Relaxed structures: amorphous Sb26As25Se49

A learned potential made each cell by melting and quenching, and DFT then relaxed it at 0 K.

A cell of the glass, with its volume free (As25Sb25Se48), relaxed in r2SCAN+rVV10:
98
Lattice="14.2071 0 0 0 14.2071 0 0 0 14.2071" pbc="T T T"
As 8.347 2.344 0.147
Sb 2.826 4.397 0.13
Se 1.079 6.362 0.089
As 8.104 4.814 0.416
Se 13.626 11.328 0.848
Se 3.705 9.331 1.012
Se 7.556 8.337 1.117
Se 11.737 5.205 1.319
Sb 12.886 8.806 1.26
Se 6.42 11.877 1.552
Se 4.473 5.762 1.735
Se 5.555 1.762 2.004
As 9.783 1.828 2.076
Se 2.801 13.15 2.225
Se 13.296 0.612 2.343
As 9.583 5.617 2.28
Se 0.689 3.513 2.56
Sb 5.777 9.516 2.573
Sb 12.304 12.478 2.812
Sb 1.649 10.956 2.921
Sb 5.824 4.063 3.14
Se 11.213 9.212 3.225
As 8.522 14.184 3.166
As 9.309 3.594 3.71
Sb 12.922 5.059 3.698
Sb 1.197 1.096 3.811
Se 0.586 7.989 4.016
As 6.474 1.022 4.127
Sb 2.352 5.241 4.055
Sb 4.909 12.981 4.374
Se 11.46 3.205 4.733
Se 13.989 11.91 4.709
Sb 8.425 10.9 4.765
Se 3.969 3.381 4.93
Se 3.402 10.46 4.975
Se 10.093 14.082 5.045
Se 4.128 7.069 5.418
Se 7.691 8.446 5.382
Sb 12.654 9.076 5.398
Se 11.237 6.814 5.779
Se 13.975 1.345 6.027
Sb 2.052 8.491 6.142
Se 0.842 5.038 6.247
Se 3.449 14.19 6.192
Se 6.787 12.229 6.302
Se 10.286 10.787 6.58
Sb 7.165 3.451 6.662
As 9.231 0.387 7.296
Sb 1.461 2.712 7.395
Sb 2.233 12.159 7.351
Sb 5.428 9.749 7.466
Sb 9.137 8.573 7.563
Se 9.486 2.802 7.661
Sb 4.303 5.738 7.731
Se 6.905 5.774 7.849
Sb 11.992 5.458 7.929
Se 11.422 14.007 8.103
Se 5.711 1.95 8.251
Se 14.034 7.02 8.872
Se 3.945 7.957 8.963
As 12.687 10.576 8.96
Se 4.121 11.476 8.97
Se 7.378 9.657 9.147
Se 13.784 2.973 9.169
Se 1.045 13.684 9.211
Se 9.979 6.05 9.503
As 0.427 9.235 9.682
As 7.329 1.689 10.016
Se 8.745 12.624 10.238
Sb 2.042 5.687 10.514
As 10.933 9.794 10.519
As 10.907 13.678 10.471
As 5.717 14.186 10.848
Se 7.19 3.825 11.145
As 9.567 4.16 11.093
As 12.382 11.699 11.102
As 2.398 13.108 11.105
As 3.512 1.12 11.172
As 0.674 3.471 11.263
Se 8.073 7.43 11.737
As 12.075 8.026 11.885
Se 13.574 0.689 12.054
Se 4.047 4.856 12.113
As 0.058 9.201 12.106
Se 5.749 10.274 12.133
Se 12.879 4.395 12.15
As 1.936 7.592 12.424
As 10.044 1.563 12.686
Sb 8.352 12.069 12.775
As 9.552 5.883 12.901
Se 6.416 13.894 13.132
As 1.135 13.769 13.221
Sb 6.001 7.907 13.279
Se 3.021 1.08 13.545
Sb 12.413 2.32 13.759
Se 10.898 8.932 13.835
Se 10.252 13.617 13.827
Sb 4.481 11.679 13.994

A cell of the glass, with its volume free (As25Sb27Se50), relaxed in r2SCAN+rVV10:
102
Lattice="14.4735 0 0 0 14.4735 0 0 0 14.4735" pbc="T T T"
Sb 1.603 12.17 0.061
Sb 5.994 13.206 0.251
Sb 0.732 2.4 0.386
As 10.357 8.215 0.441
Se 6.018 2.025 0.601
Sb 3.13 9.756 0.571
Se 11.18 3.19 0.906
Se 5.685 10.537 1.036
As 9.726 1.215 1.2
Se 14.081 7.881 1.188
Se 8.968 6.411 1.262
Sb 12.903 10.159 1.598
Se 14.111 0.501 1.796
Se 7.855 13.353 2.085
Sb 4.026 1.689 2.214
Sb 7.447 3.323 2.41
Se 5.776 5.438 2.541
As 0.581 11.539 2.529
Se 2.189 9.773 2.984
Se 11.708 12.909 2.995
Se 4.06 13.607 2.955
Sb 12.69 2.067 3.331
As 10.544 0.453 3.437
Sb 9.777 11.027 3.499
Sb 5.643 10.426 3.697
Se 2.326 5.529 3.891
Se 7.718 8.996 3.995
Se 11.825 9.378 3.951
As 4.43 4.323 4.224
Se 13.383 5.969 4.151
Sb 6.356 13.266 4.235
Se 6.302 2.065 4.287
As 0.991 3.557 4.532
Sb 10.814 6.012 4.462
Sb 1.355 0.067 4.639
Se 10.446 3.475 5.077
Se 13.48 0.803 5.586
Sb 4.546 7.9 5.616
Se 13.894 11.604 5.636
As 7.584 5.439 5.671
Se 2.592 2.149 5.76
Se 9.046 11.849 5.906
As 14.174 4.906 6.178
As 8.141 1.208 6.449
As 5.257 5.429 6.374
Se 3.099 11.605 6.52
As 10.963 13.169 6.624
Se 2.239 8.123 6.839
As 1.115 12.921 6.814
Se 10.937 6.705 6.946
Sb 8.449 7.708 6.924
Sb 13.469 9.408 6.97
Sb 8.85 3.705 7.343
Se 5.81 9.406 7.365
Sb 12.698 2.973 7.456
Se 6.12 0.454 7.607
Sb 2.104 5.678 7.767
Se 9.955 0.48 7.971
Sb 4.936 2.752 8.342
Se 11.263 9.778 8.337
Se 0.539 2.857 8.81
Sb 2.843 10.598 8.902
As 11.065 12.08 8.905
Se 7.821 6.684 9.303
Se 0.145 10.356 9.258
Se 0.415 6.758 9.403
Se 4.21 5.672 9.542
Sb 13.601 12.791 9.573
Se 11.7 4.292 9.688
Se 6.985 3.359 9.833
Sb 5.996 8.418 9.844
Se 2.592 12.992 9.998
Se 7.687 10.441 10.134
As 4.968 12.874 10.269
As 7.453 1.051 10.446
Se 3.608 1.837 10.414
Sb 14.14 4.548 10.64
Sb 10.59 7.088 11.001
As 2.704 5.243 11.405
As 5.23 0.53 11.565
As 10.655 0.954 12.133
Se 9.422 5 12.141
Se 12.91 7.382 12.178
Se 4.728 11.406 12.204
Se 11.237 11.289 12.303
As 13.252 12.585 12.3
Se 2.592 7.424 12.431
As 7.025 10.588 12.441
Se 8.438 1.745 12.59
Se 14.184 1.665 12.618
Se 9.456 8.687 12.793
As 7.866 12.895 12.755
Sb 11.952 3.188 12.863
Se 0.148 10.69 12.95
Se 4.039 4.174 13.087
Se 6.427 7.228 13.12
As 7.808 5.396 13.896
As 9.857 12.233 14.096
Sb 4.177 6.477 14.296
As 11.217 14.296 14.282
Se 2.813 0.958 14.429
As 12.354 6.726 14.409

A cell of the glass, with its volume free (As25Sb25Se48), relaxed in r2SCAN+rVV10:
98
Lattice="14.2165 0 0 0 14.2165 0 0 0 14.2165" pbc="T T T"
As 5.409 9.287 0.264
Sb 11.654 4.589 0.465
Se 2.019 7.743 0.479
Se 11.639 0.957 0.685
As 9.563 7.945 0.652
Se 6.037 13.842 0.78
As 14.048 1.006 0.886
Se 2.948 2.974 0.978
As 7.422 5.66 0.954
Sb 11.447 12.55 0.992
Sb 13.317 8.517 1.688
As 3.33 9.378 1.679
As 1.893 11.378 1.747
Se 10.831 9.688 1.841
As 8.012 0.401 2.061
Se 6.698 3.603 2.067
As 4.013 14.101 2.141
Se 6.734 9.368 2.299
Se 9.217 12.542 2.426
Se 10.246 4.842 2.585
Se 0.152 5.436 2.998
Se 4.14 6.381 3.172
Sb 6.667 6.91 3.179
Se 0.446 10.183 3.313
Se 3.657 12.034 3.351
Se 4.999 1.336 3.772
As 1.638 3.955 4.079
As 7.009 0.093 4.346
Se 12.621 13.357 4.304
Sb 9.531 7.739 4.405
Sb 12.028 5.176 4.613
As 1.73 0.559 4.686
Se 12.186 7.802 4.661
Se 14.119 2.18 4.77
As 4.074 8.135 4.879
Sb 10.858 11.364 5.026
Se 8.157 1.997 5.31
As 10.352 0.884 5.44
Sb 1.522 7.498 5.562
Sb 0.46 12.56 5.643
Se 8.559 9.646 5.814
Se 2.352 5.07 6.088
Se 9.564 5.718 6.083
Se 9.484 13.081 6.461
Se 4.666 2.64 6.566
Se 5.323 6.982 6.59
Se 3.896 12.825 6.718
Sb 2.799 0.914 7.133
Se 13.466 5.21 7.148
Se 12.36 10.439 7.052
Se 11.062 1.989 7.532
Sb 13.678 2.479 7.56
Se 1.974 8.674 7.859
Se 14.088 13.72 7.933
Se 5.839 10.478 7.996
Sb 10.057 8.55 8.161
Sb 11.161 4.958 8.529
As 6.829 0.649 8.723
As 4.668 3.638 8.743
Sb 3.85 7.112 8.739
Sb 11.862 12.31 8.807
As 4.867 12.474 8.939
Se 7.693 7.255 9.011
As 2.288 3.273 9.501
Sb 0.674 5.483 9.764
Se 9.57 10.576 9.756
Sb 2.305 11.59 9.786
Se 8.618 3.781 9.901
Se 11.418 7.103 10.044
Se 5.19 1.68 10.129
Sb 5.805 8.905 10.094
Se 12.957 3.654 10.23
Se 13.338 11.025 10.537
Sb 8.128 13.569 10.547
As 1.892 14.137 10.691
Sb 8.591 6.069 11.281
As 13.784 0.098 11.623
Sb 10.001 2.23 11.554
Se 5.914 5.979 11.626
As 3.297 3.879 11.674
Se 6.162 12.065 11.653
Sb 11.234 10.075 11.856
Se 3.065 10.287 11.958
Se 1.669 5.483 12.289
Sb 1.045 8.69 12.447
Se 8.002 0.966 12.568
Se 10.431 12.405 12.787
As 14.081 2.261 12.949
Se 8.496 8.943 12.93
As 2.799 13.873 12.999
As 2.289 2.067 13.099
Se 9.455 3.872 13.496
Se 11.526 7.027 13.702
As 0.464 13.225 13.68
As 5.254 5.831 13.93
Se 13.65 10.191 13.866
Sb 7.265 11.238 13.851
Sb 5.371 3.143 14.098

A cell of the glass, with its volume free (As25Sb27Se50), relaxed in r2SCAN+rVV10:
102
Lattice="14.4299 0 0 0 14.4299 0 0 0 14.4299" pbc="T T T"
Se 4.282 6.285 0.028
As 5.901 0.423 0.373
Se 12.566 11.769 0.523
Se 7.918 1.721 0.707
As 11.172 3.647 0.696
Se 8.034 5.851 0.656
As 13.619 3.092 0.795
Sb 11.139 9.595 0.826
Sb 1.385 9.772 0.909
Se 13.431 0.706 1.144
Se 6.676 12.753 1.292
As 11.695 5.986 1.35
Se 1.937 12.305 1.43
As 5.229 4.512 1.455
Se 3.343 3.092 1.725
Sb 4.76 10.763 1.803
Se 6.805 9.057 1.86
Sb 10.9 13.188 2.025
As 9.534 6.99 2.124
Sb 1.778 5.094 2.347
Se 9.683 10.914 2.543
Se 13.64 9.751 2.703
Se 2.745 8.717 2.796
Se 14.069 3.753 3.098
Sb 8.094 2.003 3.341
As 5.083 6.115 3.448
Se 10.707 2.282 3.612
Se 1.382 0.564 3.764
Sb 1.021 12.408 3.893
Sb 0.177 7.762 4.03
Se 8.511 13.875 4.022
Se 5.182 1.093 4.235
Se 12.458 13.211 4.245
Se 3.122 5.266 4.609
Sb 9.142 5.917 4.642
Se 6.723 4.83 4.675
Sb 5.894 13.097 4.961
Se 12.077 7.603 5.108
Sb 6.157 9.074 5.2
Sb 11.656 10.957 5.396
Sb 10.223 0.619 5.694
Se 3.217 12.38 5.712
Se 8.499 8.162 5.781
Sb 2.582 0.452 6.087
As 1.149 9.196 6.114
Sb 13.545 1.913 6.307
As 0.28 5.563 6.391
Se 8.455 2.549 6.546
Se 4.304 7.778 6.635
Sb 5.931 1.989 6.696
Se 13.866 10.758 6.821
As 12.452 6.353 7.12
Se 0.275 14.245 7.249
Se 10.25 12.286 7.25
Se 6.492 10.585 7.362
Se 6.278 13.922 7.378
Se 0.546 3.566 7.749
As 1.246 7.331 7.87
Se 11.688 1.778 8.206
As 4.567 9.487 8.287
Se 9.674 5.414 8.676
As 13.414 8.063 8.734
As 2.545 11.017 8.797
Se 6.915 7.113 9.181
Sb 11.449 13.746 9.194
Se 10.463 8.922 9.325
Se 3.472 0.151 9.438
Se 6.377 3.108 9.771
Sb 8.954 3.219 9.837
As 8.836 14.154 9.815
As 3.896 6.331 10.141
Sb 1.004 0.65 10.191
As 0.775 5.339 10.276
Se 8.214 11.87 10.28
As 3.989 12.419 10.291
Se 0.202 12.596 10.262
As 12.961 6.282 10.397
As 5.276 8.356 10.435
Sb 9.104 7.081 10.592
Se 2.126 9.544 10.63
Sb 10.897 10.606 11.269
Sb 5.621 4.883 11.598
Se 12.062 1.219 11.83
As 2.177 6.644 11.869
Se 0.235 3.68 11.96
Se 3.836 3.092 12.118
Sb 2.012 11.886 12.078
Sb 9.307 0.758 12.294
Se 8.898 4.216 12.283
Se 6.362 0.032 12.419
Se 13.159 9.608 12.385
As 13.41 7.258 12.643
As 11.294 4.315 12.689
Se 1.686 0.422 12.76
Sb 7.392 11.957 12.858
Se 9.308 9.616 13.121
As 2.188 4.496 13.178
Sb 13.594 14.037 13.19
Se 9.751 12.943 13.43
As 11.137 6.683 13.459
Se 4.102 10.045 13.862
Sb 6.429 7.796 14.1

A cell of the glass, with its volume free (As25Sb25Se48), relaxed in r2SCAN+rVV10:
98
Lattice="14.2171 0 0 0 14.2171 0 0 0 14.2171" pbc="T T T"
As 3.904 4.467 0.126
Se 6.259 3.913 0.18
Sb 5.186 1.097 0.65
Se 0.857 5.705 0.599
Se 13.481 8.944 0.832
Se 2.88 9.614 0.863
Se 3.045 2.458 1.218
Sb 10.298 3.43 1.195
Se 10.42 11.649 1.186
Se 3.748 13.17 1.181
Sb 5.868 11.569 1.311
Sb 10.438 9.238 2.034
Se 9.233 5.668 2.181
As 3.774 5.901 2.204
Sb 1.324 7.857 2.171
Se 12.877 1.218 2.338
Se 14.197 12.285 2.484
Se 9.072 1.573 2.564
As 4.361 9.87 2.73
As 12.556 3.541 2.761
Se 5.928 6.82 2.756
Se 7.969 9.522 3.088
As 7.256 4.902 3.34
Se 6.626 12.937 3.441
Sb 11.617 12.466 3.498
As 3.745 4.158 3.89
As 1.133 10.45 3.853
Sb 0.525 0.254 3.973
As 8.536 11.615 4.116
As 3.285 11.685 4.067
Se 11.656 9.973 4.284
Se 14.149 6.112 4.512
Sb 1.212 3.81 4.718
As 9.011 2.361 4.823
As 11.212 3.72 4.868
Sb 10.495 6.377 5
Sb 4.594 0.584 5.379
Se 3.134 7.885 5.364
As 8.004 5.52 5.72
As 4.22 5.703 5.768
Se 13.173 13.704 5.787
Se 9.434 0.268 5.897
Se 0.293 10.152 6.04
As 4.357 10.774 6.123
As 8.998 8.882 6.182
Se 6.964 7.59 6.288
Se 8.079 11.053 6.498
Se 2.34 1.115 6.578
Se 6.023 2.388 6.603
Se 12.742 3.467 6.654
Sb 1.062 7.051 6.75
As 2.348 4.674 7.03
Se 5.382 12.89 6.953
Sb 2.116 11.524 7.49
Se 11.262 6.547 7.602
Sb 7.82 0.913 7.914
Se 9.144 3.12 8.326
Sb 11.884 12.282 8.316
Sb 11.501 1.971 8.494
As 9.71 8.147 8.476
As 3.85 6.518 8.839
As 6.026 5.281 8.896
Sb 3.029 1.786 9.003
As 4.669 8.828 8.983
Se 0.461 2.199 9.193
Se 2.436 9.656 9.3
As 11.101 10.022 9.496
As 14.165 12.604 9.492
Se 3.136 13.524 9.793
Se 9.996 13.667 9.869
Se 7.306 6.941 10.045
Se 7.572 10.59 10.059
Se 0.583 6.095 10.182
Se 12.963 8.809 10.275
Se 11.74 3.596 10.544
Se 5.738 3.84 10.838
As 2.873 5.7 10.944
Sb 6.232 12.747 11.051
Sb 0.03 3.742 11.261
Sb 0.2 10.701 11.376
Sb 5.628 8.759 11.504
Sb 10.352 6.656 11.601
Sb 12.864 14.123 11.629
Sb 9.664 10.886 11.679
Sb 9.068 0.908 11.986
Se 4.519 0.962 12.33
As 6.722 5.409 12.391
Se 4.637 11.216 12.35
Se 8.969 4.601 12.463
Se 3.409 7.435 12.471
Sb 2.567 13.436 12.475
Se 12.6 11.822 12.855
Se 0.599 0.929 13.041
Se 9.331 8.61 13.036
Se 7.857 13.106 13.128
As 13.918 7.253 13.364
Se 11.05 0.864 13.527
Se 11.995 5.791 13.464

A cell of the glass, with its volume free (As25Sb27Se50), relaxed in r2SCAN+rVV10:
102
Lattice="14.4651 0 0 0 14.4651 0 0 0 14.4651" pbc="T T T"
Sb 8.246 3.386 0.123
Sb 1.083 2.529 0.305
Se 3.204 14.243 0.328
Sb 12.983 9.558 0.894
Se 7.818 12.725 0.855
Sb 10.352 13.386 0.92
As 3.824 10.471 1.044
Sb 1.683 5.881 1.123
Sb 11.685 2.199 1.346
Se 10.311 4.411 1.304
Se 13.407 13.189 1.252
Se 6.949 5.491 1.458
Se 7.04 1.861 1.826
Se 5.969 9.491 1.775
Sb 9.637 9.398 2.059
Se 0.813 8.894 2.282
Sb 5.015 3.435 2.409
Se 0.783 3.876 2.549
Se 11.723 7.912 2.517
Sb 5.042 13.816 2.513
As 10.1 0.763 2.909
Se 3.548 11.683 3.067
Se 3.445 5.999 3.193
Se 10.663 11.596 3.266
As 0.131 12.945 3.339
Se 3.723 1.303 3.661
As 13.964 0.773 4.118
Sb 9.874 5.547 4.184
As 6.682 7.2 4.308
As 4.309 8.011 4.296
Se 11.897 3.883 4.428
Sb 13.997 9.203 4.545
As 12.815 11.64 4.54
As 11.641 0.137 4.742
As 6.183 4.74 4.713
As 7.477 11.511 4.836
Se 6.604 13.704 4.801
Se 0.039 6.158 4.985
Se 8.281 3.705 5.122
As 9.445 8.861 5.585
Se 1.251 10.791 5.74
Sb 2.217 5.062 5.852
As 11.078 2.212 5.968
As 9.303 12.45 6.313
Se 6.018 10.353 6.414
Se 10.291 6.812 6.517
Se 3.714 7.18 6.496
As 7.215 8.243 6.527
Sb 4.055 0.135 6.573
Sb 0.042 0.302 6.706
As 5.016 4.062 6.83
Se 2.096 1.877 7.054
Se 5.999 1.891 7.098
Se 10.158 10.384 7.308
Sb 13.485 5.98 7.393
Se 12.953 2.282 7.465
Sb 1.461 9.305 7.977
Se 7.912 13.438 8.039
Se 13.422 8.511 8.083
Se 1.377 5.395 8.369
As 6.356 5.512 8.36
Se 11.645 13.182 8.621
Se 8.286 4.098 8.729
Se 4.161 13.779 9.123
Se 1.005 11.477 9.386
Se 5.197 8.781 9.625
Sb 3.935 1.813 9.786
Se 9.147 8.414 9.775
Sb 9.656 14.347 9.774
Sb 7.289 10.328 9.892
Se 4.79 5.144 10.199
As 0.142 2.62 10.255
Sb 13.554 13.875 10.26
As 12.18 5.854 10.581
Se 1.835 8.047 10.898
As 8.491 4.798 10.976
Sb 0.01 9.974 11.323
Se 5.954 1.579 11.494
Se 12.771 1.622 11.453
Sb 0.146 5.021 11.482
Se 1.948 1.671 11.589
As 8.169 7.192 11.557
Se 9.584 12.434 11.551
Sb 3.991 9.131 11.917
Se 3.054 12.106 11.944
As 10.729 4.477 12.047
As 11.744 7.95 11.952
Sb 6.056 4.056 12.176
Se 12.766 12.448 12.266
Se 6.923 10.309 12.499
Sb 7.292 12.9 12.779
As 10.041 6.667 13.217
As 1.502 10.898 13.385
Se 4.379 6.972 13.47
Se 13.619 7.807 13.524
Sb 0.498 13.371 13.596
Se 10.114 1.269 13.873
Se 13.836 4.33 13.875
As 4.47 12.479 13.907
Se 10.316 9.884 14.126
Se 3.157 4.014 14.263
Sb 6.651 7.671 14.461
